Relaxed structures from a DFT study of the etch step (*Si)3Si• + HBr(g) → (*Si)3SiBr + H(g) (the dangling bond taking Br from HBr) on Si(111), with one F on each top Si atom

They can include metastable forms and reference structures, such as a clean host or a free molecule. Learned potentials proposed many of the starting structures, and made any amorphous part.

A slab (F8H9Si54, net moment 1 μB), relaxed in r2SCAN+rVV10 with the first 27 atoms held:
71
Lattice="11.531 0 0 -5.7655 9.9861 0 0 0 30" pbc="T T F"
H 1.922 1.11 6
H 5.765 1.11 6
H 9.609 1.11 6
H 0 4.438 6
H 3.844 4.438 6
H 7.687 4.438 6
H -1.922 7.767 6
H 1.922 7.767 6
H 5.766 7.767 6
Si 1.922 1.11 7.495
Si 5.765 1.11 7.495
Si 9.609 1.11 7.495
Si 0 4.438 7.495
Si 3.844 4.438 7.495
Si 7.687 4.438 7.495
Si -1.922 7.767 7.495
Si 1.922 7.767 7.495
Si 5.766 7.767 7.495
Si 0 0 8.28
Si 3.844 0 8.28
Si 7.687 0 8.28
Si -1.922 3.329 8.28
Si 1.922 3.329 8.28
Si 5.766 3.329 8.28
Si -3.844 6.657 8.28
Si 0 6.657 8.28
Si 3.844 6.657 8.28
Si 0 0 10.628
Si 7.688 0 10.628
Si -1.922 3.329 10.628
Si 1.924 3.33 10.631
Si 5.763 3.33 10.632
Si -3.842 6.658 10.626
Si -0.001 6.658 10.626
Si 3.844 6.655 10.631
Si -1.922 9.985 10.626
Si 0.002 2.219 11.412
Si 3.844 2.213 11.417
Si 7.687 2.219 11.412
Si -1.921 5.548 11.412
Si 1.918 5.55 11.417
Si 5.771 5.55 11.417
Si -3.842 8.876 11.411
Si 0 8.876 11.411
Si 3.844 8.875 11.412
Si 0 2.219 13.767
Si 3.844 2.222 13.777
Si 7.688 2.218 13.768
Si -1.922 5.548 13.767
Si 1.924 5.546 13.776
Si 5.763 5.546 13.777
Si -3.843 8.876 13.767
Si 0 8.876 13.767
Si 3.844 8.877 13.768
Si 1.922 1.11 14.527
Si 5.767 1.11 14.527
Si 9.61 1.109 14.525
Si 0.001 4.437 14.527
Si 3.844 4.438 14.483
Si 7.688 4.436 14.527
Si -1.921 7.767 14.525
Si 1.923 7.767 14.527
Si 5.766 7.766 14.527
F 1.917 1.109 16.131
F 5.773 1.108 16.131
F 9.611 1.109 16.129
F -0.001 4.432 16.131
F 7.691 4.432 16.131
F -1.92 7.767 16.128
F 1.926 7.771 16.131
F 5.764 7.77 16.131

A slab (BrF8H10Si54, net moment 1 μB), relaxed in r2SCAN+rVV10 with the first 27 atoms held:
73
Lattice="11.531 0 0 -5.7655 9.9861 0 0 0 30" pbc="T T F"
H 1.922 1.11 6
H 5.765 1.11 6
H 9.609 1.11 6
H 0 4.438 6
H 3.844 4.438 6
H 7.687 4.438 6
H -1.922 7.767 6
H 1.922 7.767 6
H 5.766 7.767 6
Si 1.922 1.11 7.495
Si 5.765 1.11 7.495
Si 9.609 1.11 7.495
Si 0 4.438 7.495
Si 3.844 4.438 7.495
Si 7.687 4.438 7.495
Si -1.922 7.767 7.495
Si 1.922 7.767 7.495
Si 5.766 7.767 7.495
Si 0 0 8.28
Si 3.844 0 8.28
Si 7.687 0 8.28
Si -1.922 3.329 8.28
Si 1.922 3.329 8.28
Si 5.766 3.329 8.28
Si -3.844 6.657 8.28
Si 0 6.657 8.28
Si 3.844 6.657 8.28
Si 0 0 10.629
Si 7.688 0 10.629
Si -1.921 3.328 10.629
Si 1.924 3.329 10.632
Si 5.763 3.328 10.632
Si -3.84 6.659 10.623
Si -0.002 6.659 10.626
Si 3.843 6.655 10.631
Si -1.921 9.983 10.626
Si 0.002 2.219 11.416
Si 3.844 2.211 11.418
Si 7.688 2.219 11.413
Si -1.921 5.548 11.411
Si 1.916 5.55 11.417
Si 5.773 5.551 11.408
Si -3.843 8.875 11.41
Si 0.001 8.876 11.415
Si 3.845 8.876 11.413
Si 0.001 2.219 13.773
Si 3.844 2.212 13.779
Si 7.69 2.218 13.769
Si -1.92 5.549 13.765
Si 1.915 5.552 13.777
Si 5.779 5.554 13.765
Si -3.841 8.877 13.764
Si 0.001 8.877 13.771
Si 3.845 8.878 13.769
Si 3.851 4.443 14.428
Si 1.919 1.106 14.536
Si 5.771 1.11 14.534
Si 9.611 1.109 14.529
Si -0.003 4.435 14.536
Si 7.692 4.436 14.528
Si -1.921 7.767 14.527
Si 1.926 7.77 14.534
Si 5.768 7.771 14.527
F 1.907 1.078 16.136
F 5.778 1.112 16.136
F 9.609 1.107 16.131
F -0.027 4.439 16.136
F 7.686 4.437 16.13
F -1.924 7.764 16.129
F 1.931 7.771 16.135
F 5.766 7.763 16.13
H 3.678 4.328 16.537
Br 3.242 4.037 17.913

A slab (BrF8H10Si54, net moment 1 μB), relaxed in r2SCAN+rVV10 with the first 27 atoms held:
73
Lattice="11.531 0 0 -5.7655 9.9861 0 0 0 30" pbc="T T F"
H 1.922 1.11 6
H 5.765 1.11 6
H 9.609 1.11 6
H 0 4.438 6
H 3.844 4.438 6
H 7.687 4.438 6
H -1.922 7.767 6
H 1.922 7.767 6
H 5.766 7.767 6
Si 1.922 1.11 7.495
Si 5.765 1.11 7.495
Si 9.609 1.11 7.495
Si 0 4.438 7.495
Si 3.844 4.438 7.495
Si 7.687 4.438 7.495
Si -1.922 7.767 7.495
Si 1.922 7.767 7.495
Si 5.766 7.767 7.495
Si 0 0 8.28
Si 3.844 0 8.28
Si 7.687 0 8.28
Si -1.922 3.329 8.28
Si 1.922 3.329 8.28
Si 5.766 3.329 8.28
Si -3.844 6.657 8.28
Si 0 6.657 8.28
Si 3.844 6.657 8.28
Si 0.001 0 10.629
Si -1.92 3.328 10.629
Si 1.924 3.33 10.631
Si 5.764 3.331 10.631
Si -3.842 6.657 10.626
Si -0.001 6.658 10.625
Si 3.845 6.653 10.632
Si -1.922 9.984 10.626
Si 1.923 9.984 10.628
Si 0.003 2.218 11.416
Si 3.846 2.213 11.414
Si 7.688 2.219 11.407
Si -1.921 5.548 11.412
Si 5.773 5.55 11.422
Si 1.917 5.551 11.415
Si -3.842 8.875 11.412
Si 0 8.876 11.41
Si 3.846 8.874 11.411
Si 0.002 2.218 13.773
Si 3.842 2.231 13.77
Si 7.692 2.218 13.761
Si -1.92 5.546 13.768
Si 1.928 5.543 13.772
Si 5.759 5.541 13.781
Si -3.844 8.875 13.768
Si 0.001 8.872 13.767
Si 3.846 8.874 13.767
Si 1.928 1.11 14.528
Si 5.766 1.111 14.508
Si 9.61 1.106 14.525
Si 0.004 4.438 14.528
Si 3.842 4.44 14.494
Si 7.689 4.434 14.527
Si -1.922 7.765 14.524
Si 1.926 7.762 14.525
Si 5.766 7.762 14.529
F 1.94 1.108 16.134
F 5.772 1.118 16.127
F 9.599 1.106 16.13
F 0.006 4.439 16.134
F 7.706 4.412 16.133
F -1.918 7.77 16.129
F 1.93 7.763 16.131
F 5.76 7.768 16.135
H 5.073 2.667 17.431
Br 4.46 3.91 17.762

A slab (BrF8H10Si54, net moment 1 μB), relaxed in r2SCAN+rVV10 with the first 27 atoms held:
73
Lattice="11.531 0 0 -5.7655 9.9861 0 0 0 30" pbc="T T F"
H 1.922 1.11 6
H 5.765 1.11 6
H 9.609 1.11 6
H 0 4.438 6
H 3.844 4.438 6
H 7.687 4.438 6
H -1.922 7.767 6
H 1.922 7.767 6
H 5.766 7.767 6
Si 1.922 1.11 7.495
Si 5.765 1.11 7.495
Si 9.609 1.11 7.495
Si 0 4.438 7.495
Si 3.844 4.438 7.495
Si 7.687 4.438 7.495
Si -1.922 7.767 7.495
Si 1.922 7.767 7.495
Si 5.766 7.767 7.495
Si 0 0 8.28
Si 3.844 0 8.28
Si 7.687 0 8.28
Si -1.922 3.329 8.28
Si 1.922 3.329 8.28
Si 5.766 3.329 8.28
Si -3.844 6.657 8.28
Si 0 6.657 8.28
Si 3.844 6.657 8.28
Si 0.001 0 10.629
Si 3.844 0 10.626
Si -1.919 3.329 10.627
Si 1.927 3.33 10.632
Si 5.761 3.33 10.631
Si -3.842 6.658 10.626
Si -0.001 6.658 10.625
Si 3.844 6.654 10.632
Si 1.923 9.983 10.628
Si 0.004 2.219 11.412
Si 3.846 2.212 11.423
Si 7.687 2.219 11.401
Si -1.921 5.548 11.412
Si 1.917 5.551 11.415
Si 5.772 5.55 11.418
Si -3.841 8.876 11.411
Si -0.001 8.875 11.413
Si 3.846 8.874 11.415
Si 0.003 2.219 13.768
Si 3.847 2.228 13.783
Si 7.69 2.215 13.753
Si -1.919 5.547 13.77
Si 1.929 5.546 13.771
Si 5.756 5.545 13.775
Si -3.843 8.878 13.768
Si 0.001 8.876 13.771
Si 3.845 8.876 13.772
Si 1.926 1.112 14.531
Si 5.771 1.112 14.525
Si 9.611 1.111 14.521
Si 0.006 4.437 14.526
Si 3.842 4.441 14.494
Si 7.685 4.432 14.509
Si -1.923 7.767 14.526
Si 1.924 7.764 14.529
Si 5.768 7.765 14.529
F 1.917 1.111 16.136
F 5.806 1.12 16.132
F 9.598 1.124 16.127
F 0.007 4.433 16.132
F 7.682 4.4 16.126
F -1.928 7.76 16.131
F 1.927 7.761 16.134
F 5.772 7.767 16.134
H 5.985 3.879 17.477
Br 4.613 4.091 17.796

A slab (BrF8H10Si54, net moment 1 μB), relaxed in r2SCAN+rVV10 with the first 27 atoms held:
73
Lattice="11.531 0 0 -5.7655 9.9861 0 0 0 30" pbc="T T F"
H 1.922 1.11 6
H 5.765 1.11 6
H 9.609 1.11 6
H 0 4.438 6
H 3.844 4.438 6
H 7.687 4.438 6
H -1.922 7.767 6
H 1.922 7.767 6
H 5.766 7.767 6
Si 1.922 1.11 7.495
Si 5.765 1.11 7.495
Si 9.609 1.11 7.495
Si 0 4.438 7.495
Si 3.844 4.438 7.495
Si 7.687 4.438 7.495
Si -1.922 7.767 7.495
Si 1.922 7.767 7.495
Si 5.766 7.767 7.495
Si 0 0 8.28
Si 3.844 0 8.28
Si 7.687 0 8.28
Si -1.922 3.329 8.28
Si 1.922 3.329 8.28
Si 5.766 3.329 8.28
Si -3.844 6.657 8.28
Si 0 6.657 8.28
Si 3.844 6.657 8.28
Si 3.845 -0.001 10.625
Si 7.688 0 10.629
Si 1.926 3.332 10.631
Si 5.763 3.331 10.632
Si 9.607 3.329 10.629
Si -3.842 6.658 10.624
Si 0 6.657 10.625
Si 3.843 6.652 10.632
Si 5.765 9.985 10.628
Si 0.002 2.219 11.405
Si 3.844 2.213 11.417
Si 7.686 2.219 11.415
Si -1.921 5.549 11.412
Si 1.916 5.55 11.423
Si 5.773 5.551 11.416
Si -3.841 8.876 11.411
Si 0 8.875 11.412
Si 3.844 8.873 11.412
Si -0.003 2.219 13.758
Si 3.848 2.231 13.773
Si 7.687 2.219 13.773
Si -1.921 5.546 13.769
Si 1.931 5.54 13.782
Si 5.761 5.542 13.772
Si -3.844 8.874 13.769
Si 0.003 8.876 13.769
Si 3.843 8.874 13.768
Si 1.924 1.114 14.508
Si 5.763 1.11 14.529
Si 9.611 1.107 14.523
Si 0.002 4.434 14.527
Si 3.849 4.44 14.497
Si 7.686 4.439 14.529
Si -1.919 7.767 14.524
Si 1.925 7.761 14.531
Si 5.764 7.762 14.526
F 1.91 1.124 16.127
F 5.757 1.107 16.135
F 9.626 1.109 16.128
F -0.013 4.406 16.132
F 7.687 4.438 16.134
F -1.92 7.771 16.129
F 1.931 7.768 16.136
F 5.761 7.765 16.132
H 2.524 2.717 17.451
Br 3.186 3.933 17.786

A slab (BrF8H9Si54), relaxed in r2SCAN+rVV10 with the first 27 atoms held:
72
Lattice="11.531 0 0 -5.7655 9.9861 0 0 0 30" pbc="T T F"
H 1.922 1.11 6
H 5.765 1.11 6
H 9.609 1.11 6
H 0 4.438 6
H 3.844 4.438 6
H 7.687 4.438 6
H -1.922 7.767 6
H 1.922 7.767 6
H 5.766 7.767 6
Si 1.922 1.11 7.495
Si 5.765 1.11 7.495
Si 9.609 1.11 7.495
Si 0 4.438 7.495
Si 3.844 4.438 7.495
Si 7.687 4.438 7.495
Si -1.922 7.767 7.495
Si 1.922 7.767 7.495
Si 5.766 7.767 7.495
Si 0 0 8.28
Si 3.844 0 8.28
Si 7.687 0 8.28
Si -1.922 3.329 8.28
Si 1.922 3.329 8.28
Si 5.766 3.329 8.28
Si -3.844 6.657 8.28
Si 0 6.657 8.28
Si 3.844 6.657 8.28
Si 0 0 10.629
Si 3.844 -0.001 10.627
Si 7.688 0 10.629
Si -1.922 3.328 10.629
Si 1.923 3.329 10.629
Si 5.766 3.329 10.629
Si -3.843 6.657 10.627
Si 0 6.657 10.627
Si 3.844 6.657 10.629
Si 0.002 2.219 11.415
Si 3.845 2.216 11.414
Si 7.688 2.219 11.416
Si -1.921 5.547 11.413
Si 1.92 5.549 11.413
Si 5.769 5.549 11.413
Si -3.843 8.876 11.413
Si 0.001 8.876 11.412
Si 3.844 8.875 11.416
Si 0 2.219 13.771
Si 3.845 2.22 13.769
Si 7.688 2.219 13.772
Si -1.922 5.547 13.768
Si 1.923 5.547 13.767
Si 5.765 5.547 13.768
Si -3.843 8.876 13.768
Si 0 8.877 13.767
Si 3.844 8.876 13.773
Si 1.923 1.11 14.529
Si 5.766 1.11 14.531
Si 9.61 1.109 14.53
Si 0.002 4.438 14.53
Si 3.844 4.438 14.521
Si 7.688 4.438 14.531
Si -1.921 7.766 14.525
Si 1.922 7.765 14.529
Si 5.766 7.765 14.529
F 1.92 1.102 16.132
F 5.769 1.101 16.134
F 9.611 1.11 16.133
F -0.004 4.438 16.133
F 7.695 4.44 16.134
F -1.921 7.767 16.128
F 1.916 7.771 16.132
F 5.774 7.771 16.133
Br 3.845 4.438 16.745
